Relaxed point defects in InGaSb2 (P-4m2)

Each is one defect in a periodic cell, named by the atoms that it adds and removes. Nearby atoms may have rearranged, and its site needn't be the most stable one. Unless it was free, the lattice is the bulk crystal's, which may come from another functional.

One interstitial H atom (Ga12HIn12Sb24, charge -1), loosely relaxed in r2SCAN+rVV10:
49
Lattice="-4.4547 -8.9094 -6.3464 4.4547 -8.9094 6.3464 -8.9094 4.4547 6.3464" pbc="T T T"
Ga -2.214 -11.195 -3.152
Ga -2.206 -6.741 -3.091
Sb -6.672 -8.7 -1.865
Sb -2.223 -13.417 -1.667
Sb -2.212 -4.485 -1.665
Sb -2.239 -8.985 -1.642
Sb -6.684 -4.316 -1.581
In -8.765 -8.991 -0.051
In -4.584 -9.021 -0.051
In 0.001 -9.009 0.037
In 0.016 -4.528 0.047
In -0.001 -0.107 0.048
In -8.941 -4.517 0.058
In -4.423 -4.514 0.052
H -2.226 -13.449 1.589
Sb 0.071 -15.678 1.717
Sb -4.461 -11.189 1.712
Sb -0.02 -11.23 1.731
Sb -8.903 -6.776 1.698
Sb -4.459 -6.781 1.675
Sb -0.015 -6.763 1.72
Sb -8.917 -2.277 1.74
Sb -4.431 -2.283 1.736
Sb -0.023 -2.315 1.757
Ga -2.231 -14.673 2.577
Ga -6.681 -11.159 3.181
Ga 2.208 -11.164 3.201
Ga -2.249 -11.062 3.236
Ga -6.668 -6.693 3.17
Ga 2.224 -6.704 3.184
Ga -2.255 -6.642 3.188
Ga -6.672 -2.247 3.197
Ga -2.24 -2.143 3.303
Sb -6.654 -8.922 4.637
Sb -6.693 -13.386 4.676
Sb 2.241 -8.934 4.673
Sb -2.22 -8.835 4.683
Sb -6.685 -4.484 4.67
Sb -2.246 -4.427 4.652
Sb -6.656 -0.043 4.712
In -8.862 -9.009 6.358
In -4.455 -8.964 6.374
In 0.012 -8.983 6.374
In -4.452 -4.509 6.374
In -0.026 -4.534 6.372
Sb -4.457 -2.268 8.047
Sb -0.082 -6.753 8.065
Sb -4.473 -6.734 8.074
Ga -2.266 -6.729 9.586

One interstitial H atom (Ga12HIn12Sb24, atomic moments summing to 0.5 μB), loosely relaxed in r2SCAN+rVV10:
49
Lattice="-4.4547 -8.9094 -6.3464 4.4547 -8.9094 6.3464 -8.9094 4.4547 6.3464" pbc="T T T"
H -5.569 -6.665 -3.927
Ga -6.955 -6.674 -3.029
Sb -2.235 -13.373 -1.69
Sb -6.745 -8.94 -1.667
Sb -2.23 -8.911 -1.678
Sb -6.754 -4.412 -1.659
Sb -2.242 -4.431 -1.673
In -4.489 -8.883 -0.008
In -0.006 -8.918 0.025
In -8.962 -4.423 0.048
In -4.489 -4.444 -0.009
In -0.015 -4.444 0.027
Sb 0.531 -15.594 1.374
Sb -4.486 -11.123 1.672
Sb -0.035 -11.14 1.728
Sb -8.908 -6.672 1.699
Sb -4.442 -6.66 1.677
Sb 0.002 -6.682 1.702
Sb -8.831 -2.197 1.72
Sb -4.435 -2.231 1.699
Sb 0.02 -2.221 1.724
Ga -6.657 -6.655 3.148
Ga -6.699 -11.142 3.172
Ga -2.283 -11.129 3.177
Ga 2.2 -11.135 3.185
Ga -11.111 -6.68 3.194
Ga -2.223 -6.683 3.177
Ga 2.225 -6.691 3.188
Ga -6.626 -2.22 3.2
Ga -2.223 -2.232 3.177
Ga -10.979 -2.213 3.251
Sb -6.667 -13.395 4.599
Sb -6.656 -8.882 4.592
Sb -2.237 -8.906 4.644
Sb -6.694 -4.453 4.649
Sb -2.232 -4.457 4.642
Sb 2.211 -8.911 4.657
Sb -6.705 0.007 4.657
In -4.466 -8.908 6.345
In -0.012 -8.929 6.349
In -8.872 -8.822 6.281
In -4.464 -4.454 6.342
In -8.883 4.368 6.28
In -0.014 -4.451 6.353
In -4.499 -0.009 6.387
Sb -4.522 -6.681 8.028
Sb -0.107 -6.695 8.011
Sb -4.48 -2.244 8.054
Ga -2.294 -6.709 9.495

One interstitial H atom (Ga24HIn24Sb48, charge +1), relaxed in r2SCAN+rVV10:
97
Lattice="0 8.9094 12.6927 8.9094 -13.3641 0 8.9094 13.3641 0" pbc="T T T"
In 8.903 -0.007 0.003
In 13.356 4.485 0
Sb 9.308 -11.129 1.428
Sb 8.906 -6.67 1.706
Sb 4.456 -2.23 1.693
Sb 8.906 -2.232 1.695
Sb 13.35 -2.242 1.693
Sb 4.505 2.227 1.678
Sb 8.893 2.225 1.684
Sb 13.26 2.226 1.657
Sb 4.457 6.682 1.691
Sb 8.907 6.676 1.69
Sb 13.345 6.698 1.692
Sb 8.905 11.114 1.707
H 16.718 2.278 2.405
Ga 6.66 -6.659 3.155
Ga 11.142 -6.676 3.169
Ga 6.68 -2.228 3.175
Ga 11.127 -2.232 3.178
Ga 2.356 2.231 3.248
Ga 6.701 2.222 3.191
Ga 11.077 2.226 3.197
Ga 6.682 6.677 3.171
Ga 11.124 6.682 3.18
Ga 6.662 11.115 3.159
Ga 11.142 11.129 3.171
Ga 15.206 2.231 3.421
Sb 6.676 -4.452 4.65
Sb 11.132 -4.458 4.649
Sb 6.681 4.453 4.647
Sb 6.682 8.902 4.647
Sb 11.13 8.907 4.65
Sb 15.579 -0.051 4.687
Sb 2.231 -0.017 4.658
Sb 6.678 -0.007 4.652
Sb 11.125 -0.007 4.652
Sb 2.229 4.474 4.662
Sb 11.118 4.457 4.655
Sb 15.579 4.51 4.689
In 8.904 -4.461 6.345
In 4.453 8.901 6.341
In 8.905 8.905 6.348
In 13.356 8.908 6.345
In 4.457 -0.003 6.358
In 8.901 -0.004 6.354
In 13.334 -0.012 6.371
In 4.463 4.449 6.351
In 8.896 4.454 6.356
In 13.331 4.476 6.365
In 8.921 13.372 6.365
In 8.918 17.802 6.367
Sb 8.906 -6.685 8.035
Sb 8.909 -2.236 8.038
Sb 4.453 2.224 8.04
Sb 8.908 2.222 8.038
Sb 13.376 2.234 8.029
Sb 4.465 6.675 8.029
Sb 8.907 6.68 8.04
Sb 4.458 11.118 8.042
Sb 8.909 11.131 8.036
Sb 13.361 11.13 8.038
Sb 13.356 6.695 8.052
Sb 8.912 15.586 8.057
Ga 6.681 -2.23 9.507
Ga 11.136 -2.234 9.509
Ga 6.68 2.232 9.516
Ga 11.147 2.248 9.495
Ga 2.236 6.665 9.495
Ga 6.682 6.679 9.519
Ga 11.126 6.683 9.526
Ga 15.589 6.673 9.517
Ga 6.684 11.134 9.52
Ga 11.136 11.134 9.518
Ga 6.679 15.592 9.526
Ga 11.143 15.59 9.528
Sb 11.179 0.015 10.95
Sb 6.662 -0.006 10.981
Sb 2.222 4.455 10.991
Sb 6.678 4.453 10.993
Sb 11.129 4.454 10.992
Sb 15.587 4.454 10.996
Sb 2.256 8.89 10.963
Sb 6.684 8.905 10.99
Sb 11.125 8.91 10.993
Sb 15.568 8.909 10.982
Sb 6.686 13.361 10.988
Sb 11.135 13.358 10.991
In 8.931 0.117 12.598
In 8.916 22.161 12.614
In 13.356 4.448 12.685
In 4.449 4.463 12.684
In 8.902 4.458 12.691
In 4.461 8.9 12.691
In 13.349 8.881 12.69
In 4.465 13.373 12.691
In 8.91 13.365 12.69
In 8.905 17.808 12.69

One interstitial O atom (Ga12In12OSb24, charge -2), loosely relaxed in r2SCAN+rVV10:
49
Lattice="-4.4547 -8.9094 -6.3464 4.4547 -8.9094 6.3464 -8.9094 4.4547 6.3464" pbc="T T T"
Ga -6.764 -6.606 -3.083
Sb -2.246 -13.2 -1.869
Sb -2.3 -4.643 -1.858
Sb -6.688 -8.908 -1.694
Sb -6.826 -4.427 -1.559
Sb -2.257 -8.92 -1.534
In -0.132 -13.337 -0.062
In -0.157 -4.526 -0.083
In -4.436 -4.425 -0.065
In -4.347 -13.382 -0.035
In -4.518 -8.898 0.093
In 0.006 -8.925 0.101
In -13.15 -4.471 0.198
In -9.175 -4.423 0.206
O -11.176 -4.448 1.579
Sb -0.173 -15.51 1.688
Sb -4.456 -11.164 1.709
Sb -0.002 -11.176 1.734
Sb -8.79 -6.739 1.712
Sb 0.03 -6.672 1.729
Sb -4.453 -6.628 1.722
Sb -0.123 -2.354 1.671
Sb -4.462 -2.239 1.711
Sb -8.827 -2.126 1.735
Ga -11.162 -6.08 2.72
Ga -11.194 -2.832 2.734
Ga -6.697 -11.135 3.144
Ga -2.231 -11.18 3.224
Ga -2.211 -6.682 3.181
Ga -2.263 -2.263 3.221
Ga -6.646 -2.197 3.241
Ga 2.179 -11.179 3.315
Ga -6.629 -6.708 3.254
Ga 2.208 -6.675 3.326
Sb -6.7 -13.366 4.569
Sb -6.689 -8.95 4.701
Sb -2.184 -8.911 4.659
Sb 2.352 -8.932 4.729
Sb -6.704 -4.45 4.693
Sb -2.229 -4.477 4.714
Sb -6.71 0.04 4.695
In -4.42 -8.866 6.346
In 0.078 -8.915 6.351
In -4.47 -4.454 6.4
In -4.456 -0.027 6.358
Sb -0.026 -6.683 8.042
Sb -4.536 -6.681 8.078
Sb -4.511 -2.225 8.077
Ga -2.267 -6.689 9.477

One interstitial O atom (Ga12In12OSb24, charge -1, atomic moments summing to 0.5 μB), loosely relaxed in r2SCAN+rVV10:
49
Lattice="-4.4547 -8.9094 -6.3464 4.4547 -8.9094 6.3464 -8.9094 4.4547 6.3464" pbc="T T T"
Ga -6.772 -6.602 -3.081
Sb -2.249 -13.255 -1.829
Sb -2.302 -4.603 -1.827
Sb -6.689 -8.908 -1.702
Sb -6.833 -4.427 -1.561
Sb -2.267 -8.925 -1.511
In -0.097 -13.324 -0.063
In -0.131 -4.529 -0.087
In -4.46 -4.437 -0.054
In -4.379 -13.371 -0.021
In -4.536 -8.897 0.098
In 0.018 -8.927 0.084
In -13.138 -4.47 0.182
In -9.171 -4.423 0.216
O -11.183 -4.454 1.585
Sb -0.171 -15.506 1.703
Sb -4.456 -11.158 1.715
Sb -0.008 -11.167 1.74
Sb -8.791 -6.748 1.725
Sb 0.017 -6.676 1.726
Sb -4.455 -6.631 1.727
Sb -0.13 -2.357 1.691
Sb -4.467 -2.233 1.703
Sb -8.828 -2.121 1.746
Ga -11.16 -6.083 2.72
Ga -11.187 -2.837 2.735
Ga -6.696 -11.134 3.147
Ga -2.237 -11.18 3.23
Ga -2.217 -6.682 3.185
Ga -2.28 -2.266 3.223
Ga -6.646 -2.199 3.245
Ga 2.188 -11.163 3.267
Ga -6.63 -6.707 3.257
Ga 2.218 -6.699 3.255
Sb -6.684 -13.363 4.57
Sb -6.677 -8.948 4.697
Sb -2.19 -8.911 4.654
Sb 2.351 -8.928 4.739
Sb -6.698 -4.451 4.688
Sb -2.235 -4.477 4.709
Sb -6.702 0.043 4.686
In -4.42 -8.868 6.348
In 0.065 -8.915 6.339
In -4.472 -4.456 6.393
In -4.456 -0.019 6.351
Sb -0.023 -6.691 8.037
Sb -4.523 -6.677 8.071
Sb -4.492 -2.222 8.06
Ga -2.264 -6.683 9.48

One interstitial O atom (Ga24In24OSb48), loosely relaxed in r2SCAN+rVV10:
97
Lattice="0 8.9094 12.6927 8.9094 -13.3641 0 8.9094 13.3641 0" pbc="T T T"
In 4.431 -4.474 0.004
In 8.884 -4.506 0.024
In 4.427 -0.012 0
In 8.858 -0.015 0.014
In 13.312 -0.005 0.027
In 13.366 4.407 0.046
Sb 9.334 -11.12 1.37
Sb 8.883 -6.748 1.696
Sb 8.887 -2.254 1.691
Sb 4.439 -2.241 1.69
Sb 13.335 -2.249 1.692
Sb 4.47 2.217 1.687
Sb 8.825 2.222 1.688
Sb 13.179 2.195 1.74
Sb 4.426 6.671 1.683
Sb 8.885 6.657 1.683
Sb 13.331 6.662 1.697
Sb 8.895 11.086 1.708
O 16.537 2.901 2.075
Ga 6.643 -6.717 3.174
Ga 11.11 -6.702 3.163
Ga 6.662 -2.242 3.178
Ga 11.108 -2.245 3.179
Ga 2.304 2.206 3.228
Ga 6.649 2.215 3.187
Ga 10.991 2.209 3.19
Ga 6.654 6.67 3.159
Ga 11.101 6.662 3.177
Ga 6.654 11.118 3.165
Ga 11.131 11.119 3.179
Ga 15.298 2.309 3.303
Sb 6.659 -4.475 4.637
Sb 11.107 -4.48 4.644
Sb 15.601 0 4.609
Sb 6.628 4.449 4.641
Sb 6.668 8.894 4.639
Sb 2.224 -0.027 4.668
Sb 6.661 -0.014 4.651
Sb 11.099 -0.019 4.653
Sb 2.18 4.445 4.661
Sb 11.06 4.442 4.655
Sb 11.117 8.89 4.651
Sb 15.481 4.521 4.752
In 8.877 -4.464 6.343
In 13.364 0.005 6.308
In 4.435 8.893 6.328
In 8.887 8.906 6.348
In 13.345 8.902 6.348
In 8.89 13.371 6.348
In 4.448 -0.016 6.367
In 8.883 -0.01 6.359
In 4.414 4.441 6.354
In 8.839 4.457 6.356
In 13.257 4.538 6.386
In 17.763 4.454 6.36
Sb 8.88 -6.681 8.049
Sb 8.893 -2.242 8.04
Sb 4.451 2.215 8.046
Sb 8.884 2.222 8.04
Sb 13.386 2.257 7.977
Sb 4.445 6.671 8.029
Sb 8.871 6.683 8.047
Sb 4.455 11.129 8.001
Sb 8.901 11.136 8.031
Sb 13.359 11.12 8.048
Sb 8.908 15.59 8.043
Sb 13.3 6.72 8.102
Ga 11.167 2.283 9.432
Ga 6.676 -2.235 9.53
Ga 11.143 -2.238 9.483
Ga 6.666 2.194 9.547
Ga 2.218 6.669 9.497
Ga 6.652 6.665 9.534
Ga 15.559 6.675 9.537
Ga 6.67 11.128 9.502
Ga 11.123 11.139 9.521
Ga 6.671 15.589 9.505
Ga 11.133 15.582 9.525
Ga 11.071 6.703 9.561
Sb 11.243 0.054 10.852
Sb 6.683 -0.034 11.029
Sb 6.664 4.432 11.006
Sb 11.101 4.449 10.991
Sb 15.567 4.441 10.995
Sb 2.211 4.451 10.989
Sb 2.219 8.891 10.968
Sb 6.649 8.903 10.986
Sb 11.088 8.926 11.016
Sb 15.54 8.906 11.011
Sb 6.68 13.355 10.975
Sb 11.157 13.358 10.999
In 9.047 0.086 12.526
In 8.888 22.151 12.639
In 13.332 4.444 12.683
In 8.91 13.35 12.673
In 4.458 13.358 12.681
In 8.889 17.789 12.684

One interstitial N atom (Ga12In12NSb24, charge -3), loosely relaxed in r2SCAN+rVV10:
49
Lattice="-4.4547 -8.9094 -6.3464 4.4547 -8.9094 6.3464 -8.9094 4.4547 6.3464" pbc="T T T"
Ga -6.773 -6.565 -3.08
Sb -2.228 -13.196 -1.891
Sb -2.308 -4.663 -1.876
Sb -6.657 -8.896 -1.713
Sb -2.241 -8.926 -1.551
Sb -6.87 -4.405 -1.522
In -0.126 -13.352 -0.068
In -0.164 -4.55 -0.102
In -4.441 -4.418 -0.076
In -4.319 -13.39 -0.045
In -8.877 -8.897 -0.006
In -4.482 -8.881 0.084
In 0.003 -8.94 0.099
In -13.04 -4.489 0.235
In -9.272 -4.398 0.259
N -11.16 -4.446 1.484
Sb -0.199 -15.503 1.69
Sb -4.432 -11.153 1.684
Sb 0.025 -11.19 1.728
Sb -8.72 -6.74 1.723
Sb 0.075 -6.685 1.719
Sb -4.422 -6.619 1.729
Sb -0.122 -2.404 1.668
Sb -4.439 -2.234 1.711
Sb -8.781 -2.083 1.757
Ga -11.141 -6.034 2.642
Ga -11.182 -2.88 2.664
Ga -6.686 -11.141 3.087
Ga -2.209 -11.189 3.215
Ga -2.165 -6.674 3.167
Ga -2.241 -2.271 3.217
Ga -6.615 -2.166 3.25
Ga 2.2 -11.187 3.321
Ga -6.587 -6.74 3.272
Ga 2.24 -6.685 3.339
Sb -6.684 -13.365 4.48
Sb -2.14 -8.907 4.638
Sb -6.662 -8.991 4.706
Sb 2.43 -8.945 4.74
Sb -2.217 -4.479 4.72
Sb -6.699 -4.449 4.682
Sb -6.693 0.074 4.697
In -4.377 -8.876 6.327
In 0.132 -8.925 6.327
In -4.471 -4.445 6.392
Sb -4.543 -6.684 8.043
Sb -0.017 -6.699 8.021
Sb -4.509 -2.199 8.041
Ga -2.27 -6.689 9.426

One interstitial N atom (Ga12In12NSb24, charge -1), loosely relaxed in r2SCAN+rVV10:
49
Lattice="-4.4547 -8.9094 -6.3464 4.4547 -8.9094 6.3464 -8.9094 4.4547 6.3464" pbc="T T T"
N -4.566 -6.792 -3.54
Ga -2.321 -11.078 -3.276
Ga -2.756 -6.665 -2.985
Ga -6.271 -6.678 -2.697
Sb -2.219 -13.296 -1.86
Sb -2.249 -8.941 -1.688
Sb -2.27 -4.382 -1.686
Sb -6.668 -8.988 -1.492
Sb -6.643 -4.343 -1.508
In -4.298 -13.434 0.03
In -0.036 -4.393 0.011
In -4.377 -8.97 0.107
In -8.961 -4.361 0.058
In -4.383 -4.325 0.118
Sb -0.735 -15.61 0.849
Sb -0.029 -11.223 1.598
Sb -0.109 -2.113 1.638
Sb -4.385 -11.203 1.739
Sb -8.953 -6.654 1.66
Sb -0.032 -6.674 1.661
Sb -4.399 -6.649 1.676
Sb -9.274 -2.189 1.782
Sb -4.562 -2.149 1.82
Ga -6.664 -11.155 3.129
Ga 2.194 -6.698 3.134
Ga -6.669 -6.631 3.08
Ga -2.161 -11.148 3.216
Ga -2.21 -6.686 3.219
Ga -6.915 -2.196 3.197
Ga -2.273 -2.195 3.237
Sb -6.529 -13.447 4.476
Sb 2.241 -9.015 4.47
Sb -6.521 -8.866 4.5
Sb -6.691 -4.45 4.624
Sb -6.738 0.048 4.627
Sb -2.107 -8.918 4.698
Sb -2.135 -4.453 4.689
In -8.795 -8.813 6.057
In -4.394 -8.969 6.338
In -8.912 -4.476 6.337
In -4.426 -4.477 6.309
In 0.181 -8.903 6.375
In -4.543 -0.018 6.371
Sb -4.382 -6.716 7.993
Sb -4.471 -2.259 8.027
Sb 0.428 -6.72 8.122
Ga -2.01 -6.749 9.306
Ga -6.694 -6.746 9.359
In -4.339 -4.579 12.37

One interstitial N atom (Ga12In12NSb24, charge -2, atomic moments summing to 0.6 μB), loosely relaxed in r2SCAN+rVV10:
49
Lattice="-4.4547 -8.9094 -6.3464 4.4547 -8.9094 6.3464 -8.9094 4.4547 6.3464" pbc="T T T"
Ga -6.791 -6.621 -3.082
Sb -2.204 -13.177 -1.88
Sb -2.324 -4.664 -1.851
Sb -6.68 -8.908 -1.685
Sb -2.23 -8.917 -1.556
Sb -6.86 -4.427 -1.563
In -4.311 -13.379 -0.055
In -0.105 -13.362 -0.057
In -0.175 -4.543 -0.081
In -8.913 -8.889 0
In -4.462 -4.418 -0.038
In -4.479 -8.869 0.072
In 0.009 -8.946 0.111
In -13.078 -4.489 0.189
In -9.242 -4.393 0.221
N -11.161 -4.432 1.436
Sb -0.188 -15.521 1.714
Sb 0.037 -11.196 1.749
Sb -4.421 -11.145 1.668
Sb -8.731 -6.72 1.722
Sb 0.073 -6.686 1.735
Sb -4.427 -6.628 1.739
Sb -0.129 -2.378 1.677
Sb -4.446 -2.23 1.729
Sb -8.777 -2.089 1.753
Ga -11.146 -6.021 2.634
Ga -11.165 -2.874 2.662
Ga -6.668 -11.133 3.076
Ga -2.217 -11.18 3.21
Ga -2.167 -6.671 3.178
Ga -2.249 -2.264 3.235
Ga 2.221 -11.196 3.338
Ga -6.591 -6.73 3.283
Ga 2.26 -6.656 3.324
Ga -6.616 -2.191 3.268
Sb -6.683 -13.377 4.45
Sb -2.142 -8.91 4.64
Sb -6.664 -8.989 4.696
Sb 2.41 -8.925 4.72
Sb -6.694 -4.458 4.702
Sb -2.21 -4.477 4.721
Sb -6.722 0.057 4.694
In -4.383 -8.872 6.317
In 0.125 -8.934 6.336
In -4.459 -4.445 6.398
Sb -4.537 -6.689 8.045
Sb -0.011 -6.697 8.005
Sb -4.498 -2.197 8.04
Ga -2.256 -6.716 9.416

One interstitial N atom (Ga12In12NSb24, atomic moments summing to 0.5 μB), loosely relaxed in r2SCAN+rVV10:
49
Lattice="-4.4547 -8.9094 -6.3464 4.4547 -8.9094 6.3464 -8.9094 4.4547 6.3464" pbc="T T T"
N -4.514 -6.695 -3.55
Ga -2.687 -6.665 -2.975
Ga -6.22 -6.656 -2.677
Sb -2.306 -13.291 -1.913
Sb -2.241 -8.951 -1.686
Sb -2.271 -4.391 -1.66
Sb -6.643 -8.987 -1.519
Sb -6.655 -4.344 -1.496
In -4.331 -13.406 0.031
In -0.027 -4.423 0.002
In -4.372 -8.96 0.104
In -8.975 -4.368 0.071
In -4.399 -4.334 0.137
Sb -0.633 -15.599 0.854
Sb -0.003 -11.22 1.642
Sb -0.105 -2.149 1.634
Sb -4.376 -11.187 1.749
Sb -8.94 -6.662 1.659
Sb -4.414 -6.659 1.697
Sb -0.029 -6.694 1.654
Sb -9.254 -2.193 1.789
Sb -4.55 -2.148 1.824
Ga -11.222 -6.602 3.04
Ga -6.672 -11.153 3.111
Ga -6.68 -6.663 3.116
Ga -2.155 -11.149 3.233
Ga -2.208 -6.693 3.211
Ga -6.898 -2.217 3.189
Ga -2.263 -2.208 3.228
Sb -6.56 -13.418 4.498
Sb 2.18 -9.015 4.451
Sb -6.589 -8.909 4.549
Sb -6.696 -4.463 4.628
Sb -6.717 0.023 4.625
Sb -2.149 -8.915 4.7
Sb -2.145 -4.462 4.68
In -8.938 -8.701 6.005
In -8.907 -4.497 6.343
In -4.43 -4.466 6.293
In -4.424 -8.968 6.352
In 0.129 -8.906 6.376
In -4.515 -0.002 6.353
Sb -4.337 -6.701 7.981
Sb -4.461 -2.247 8.001
Sb 0.502 -6.704 8.092
Ga -6.632 -6.771 9.369
Ga -1.991 -6.742 9.368
Ga -6.703 -2.253 9.449
In -4.422 -4.653 12.354

One interstitial N atom (Ga24In24NSb48, charge +1), loosely relaxed in r2SCAN+rVV10:
97
Lattice="0 8.9094 12.6927 8.9094 -13.3641 0 8.9094 13.3641 0" pbc="T T T"
In 4.447 -4.451 0.007
In 4.426 0.009 0.012
In 4.463 4.468 -0.001
In 8.912 4.496 -0.001
In 13.391 4.458 0.04
In 8.901 8.947 0.01
In 17.65 0.134 0.205
Sb 8.963 -6.578 1.639
Sb 13.026 2.144 1.591
Sb 13.335 -2.266 1.7
Sb 4.446 -2.222 1.695
Sb 8.908 -2.185 1.684
Sb 4.433 2.243 1.689
Sb 8.793 2.249 1.669
Sb 4.466 6.682 1.695
Sb 8.905 6.712 1.701
Sb 13.366 6.691 1.707
Sb 8.879 11.159 1.737
Sb 9.002 -10.814 1.833
N 16.265 3.215 2.942
Ga 6.73 -6.541 3.091
Ga 11.15 -6.652 3.169
Ga 6.676 -2.196 3.162
Ga 11.113 -2.232 3.181
Ga 15.049 1.801 3.152
Ga 6.614 2.231 3.193
Ga 10.925 2.207 3.217
Ga 6.679 6.652 3.186
Ga 11.127 6.684 3.183
Ga 6.642 11.002 3.177
Ga 11.134 11.137 3.182
Ga 2.31 2.276 3.284
Sb 15.948 4.581 4.486
Sb 11.143 4.443 4.639
Sb 6.69 -4.401 4.651
Sb 11.133 -4.448 4.66
Sb 2.236 0.001 4.66
Sb 6.658 0.007 4.654
Sb 11.085 -0.019 4.67
Sb 6.695 4.446 4.668
Sb 2.327 4.521 4.701
Sb 6.669 8.839 4.69
Sb 11.134 8.91 4.658
Sb 6.616 13.16 4.737
In 13.533 4.347 6.118
In 13.368 8.911 6.343
In 8.922 13.385 6.343
In 8.909 -4.428 6.351
In 13.273 -0.059 6.414
In 4.452 -0.004 6.374
In 8.865 -0.008 6.376
In 8.925 4.447 6.355
In 0.148 4.477 6.448
In 4.517 4.502 6.433
In 4.434 8.895 6.371
In 8.914 8.916 6.363
Sb 13.441 6.593 7.905
Sb 8.899 2.227 8.048
Sb 13.406 2.245 7.979
Sb 8.888 6.675 8.03
Sb 8.898 11.154 8.037
Sb 8.903 -6.631 8.072
Sb 8.889 -2.228 8.07
Sb 4.461 2.229 8.059
Sb 4.412 6.725 8.125
Sb 4.417 11.087 8.095
Sb 13.358 11.125 8.052
Sb 8.922 15.581 8.064
Ga 11.179 6.635 9.398
Ga 6.663 -2.234 9.541
Ga 6.678 2.231 9.547
Ga 11.165 2.263 9.455
Ga 6.672 6.7 9.542
Ga 15.577 6.678 9.527
Ga 6.676 11.143 9.524
Ga 11.128 11.147 9.522
Ga 6.679 15.593 9.518
Ga 11.149 15.585 9.545
Ga 11.101 -2.248 9.567
Ga 2.17 6.743 9.618
Sb 11.196 0.038 10.933
Sb 11.164 4.47 10.941
Sb 11.099 8.86 10.9
Sb 6.687 -0.01 11.015
Sb 2.215 4.462 11.01
Sb 6.674 4.465 11.002
Sb 15.592 4.453 10.996
Sb 6.659 8.924 11.006
Sb 15.55 8.913 11.022
Sb 6.686 13.37 10.992
Sb 11.161 13.359 11.022
Sb 2.098 8.969 11.153
In 8.976 0.145 12.605
In 8.94 4.546 12.636
In 13.27 8.804 12.63
In 13.357 4.438 12.68
In 8.907 8.933 12.67

One interstitial S atom (Ga12In12SSb24), loosely relaxed in r2SCAN+rVV10:
49
Lattice="-4.4547 -8.9094 -6.3464 4.4547 -8.9094 6.3464 -8.9094 4.4547 6.3464" pbc="T T T"
Ga -7.108 -6.675 -2.988
Sb -6.686 -8.914 -1.652
Sb -2.147 -13.38 -1.64
Sb -2.16 -8.936 -1.618
Sb -6.688 -4.438 -1.645
Sb -2.153 -4.385 -1.618
In -13.176 -4.545 -0.077
In -4.401 -13.423 0.044
In -8.916 -8.905 0.023
In -4.431 -8.892 0.012
In -8.927 -4.441 0.026
In -4.413 -4.431 0
In 0.049 -4.422 0.118
Sb 0.858 -15.557 1.293
S -1.603 -15.593 1.378
Sb -4.467 -11.148 1.658
Sb -8.897 -6.673 1.7
Sb -4.379 -6.652 1.664
Sb -8.833 -2.216 1.727
Sb -4.416 -2.225 1.714
Sb -0.046 -11.173 1.755
Sb 0.045 -6.688 1.753
Sb 0.056 -2.171 1.777
Ga -6.693 -11.153 3.118
Ga -6.611 -6.625 3.085
Ga -2.293 -11.154 3.187
Ga 2.168 -11.109 3.213
Ga -11.076 -6.7 3.239
Ga -2.194 -6.696 3.204
Ga 2.266 -6.694 3.233
Ga -6.619 -2.224 3.208
Ga -2.207 -2.213 3.199
Ga -10.934 -2.204 3.393
Sb -6.587 -13.432 4.509
Sb -6.55 -8.86 4.479
Sb -6.658 -4.461 4.646
Sb -2.166 -8.934 4.66
Sb 2.308 -8.911 4.704
Sb -2.158 -4.452 4.651
Sb -6.705 -0.003 4.678
In -8.699 -8.771 6.227
In -4.426 -8.93 6.321
In -4.411 -4.447 6.318
In 0.066 -8.9 6.379
In -8.843 -4.477 6.425
Sb -4.625 -6.685 7.982
Sb -4.481 -2.239 8.03
Sb -0.312 -6.72 8.065
Ga -2.476 -6.754 9.488

One interstitial S atom (Ga12In12SSb24, charge +2), loosely relaxed in r2SCAN+rVV10:
49
Lattice="-4.4547 -8.9094 -6.3464 4.4547 -8.9094 6.3464 -8.9094 4.4547 6.3464" pbc="T T T"
In -4.449 -8.934 -6.303
Ga -6.631 -6.745 -3.252
Ga -2.324 -11.187 -2.986
Ga -2.317 -6.589 -2.969
Sb -6.499 -4.484 -1.806
Sb -6.676 -8.893 -1.697
Sb -2.28 -13.438 -1.617
Sb -2.252 -8.89 -1.628
Sb -2.32 -4.356 -1.578
In -9.055 -4.56 -0.933
In -8.967 -8.719 -0.123
In -0.04 -13.363 0.032
In -4.487 -8.897 0.037
In -0.045 -8.892 0.067
In -0.074 -4.452 0.082
In -4.498 -4.424 0.179
S -9.734 -4.419 1.486
Sb 0.073 -15.598 1.683
Sb -4.465 -11.144 1.674
Sb 0.013 -11.14 1.695
Sb -0.02 -6.68 1.746
Sb -4.443 -6.703 1.752
Sb -4.45 -2.159 1.756
Sb 0.005 -2.228 1.752
Sb -8.902 -6.75 2.005
Sb -8.903 -2.098 2.006
Ga -6.769 -11.077 2.976
Ga -2.222 -11.117 3.124
Ga 2.223 -11.131 3.188
Ga -2.23 -6.696 3.23
Ga 2.222 -6.681 3.182
Ga -2.229 -2.239 3.226
Ga -6.558 -6.675 3.322
Ga -6.563 -2.218 3.336
Sb -7.046 -13.401 4.271
Sb -6.778 -8.994 4.615
Sb -2.219 -8.951 4.649
Sb 2.257 -8.907 4.638
Sb -2.26 -4.466 4.675
Sb -6.715 -4.45 4.74
Sb -6.802 0.078 4.663
In -4.516 -9.088 6.208
In 0.021 -8.912 6.321
In -4.468 -4.451 6.381
In -0.061 -4.479 6.38
Sb -4.56 -6.831 7.91
Sb -4.55 -2.086 7.924
Sb -0.001 -6.711 8.029
Ga -2.331 -6.8 9.314
